Relaxed crystal structures

W2MnCoB2 (Pmn21), relaxed in r2SCAN:
{"group": "Pmn2_1", "cell": {"a": 3.2, "b": 5.768, "c": 6.763}, "sites": [["W", "2a", 0, 0.7801, 0.18], ["W", "2a", 0, 0.2814, 0.3372], ["Co", "2a", 0, 0.8931, 0.5624], ["Mn", "2a", 0, 0.3879, 0.951], ["B", "2a", 0, 0.5157, 0.6424], ["B", "2a", 0, 0.0129, 0.8763]]}

MnCoSi4 (Cmce), relaxed in r2SCAN:
{"group": "Cmce", "cell": {"a": 9.91, "b": 7.715, "c": 7.797}, "sites": [["Mn", "8d", 0.2167, 0, 0], ["Co", "8f", 0.5, 0.3057, 0.1862], ["Si", "16g", 0.1292, 0.2738, 0.0486], ["Si", "16g", 0.3723, 0.0419, 0.2268]]}

MnCoSi3 (Pbcn), relaxed in r2SCAN:
{"group": "Pbcn", "cell": {"a": 10.498, "b": 8.479, "c": 5.333}, "sites": [["Mn", "8d", 0.2478, 0.1874, 0.2397], ["Co", "4c", 0, 0.5805, 0.25], ["Co", "4c", 0, 0.0459, 0.25], ["Si", "8d", 0.4224, 0.2846, 0.4599], ["Si", "8d", 0.3256, 0.4322, 0.087], ["Si", "8d", 0.145, 0.4141, 0.3994]]}

MnCoSi4 (Cmce), relaxed in r2SCAN:
{"group": "Cmce", "cell": {"a": 9.795, "b": 7.789, "c": 7.778}, "sites": [["Co", "8d", 0.2161, 0, 0], ["Mn", "8f", 0.5, 0.3099, 0.1892], ["Si", "16g", 0.1272, 0.2742, 0.0506], ["Si", "16g", 0.3745, 0.0486, 0.2267]]}

MnCoSi4 (I41/acd), relaxed in r2SCAN:
{"group": "I4_1/acd", "origin": 2, "cell": {"a": 7.784, "c": 19.584}, "sites": [["Mn", "16f", 0.1896, 0.4396, 0.125], ["Co", "16d", 0, 0.25, 0.233], ["Si", "32g", 0.2742, 0.1997, 0.189], ["Si", "32g", 0.0491, 0.9767, 0.1874]]}

MnCoSi4 (C2/m), relaxed in r2SCAN:
{"group": "C2/m", "cell": {"a": 7.759, "b": 9.858, "c": 7.794, "beta": 90.81}, "sites": [["Mn", "4g", 0, 0.2161, 0], ["Mn", "4i", 0.8051, 0, 0.196], ["Co", "4h", 0, 0.2822, 0.5], ["Co", "4i", 0.6915, 0, 0.683], ["Si", "8j", 0.2745, 0.1288, 0.0453], ["Si", "8j", 0.2282, 0.1273, 0.5498], ["Si", "8j", 0.0434, 0.373, 0.2252], ["Si", "8j", 0.4549, 0.3738, 0.7285]]}
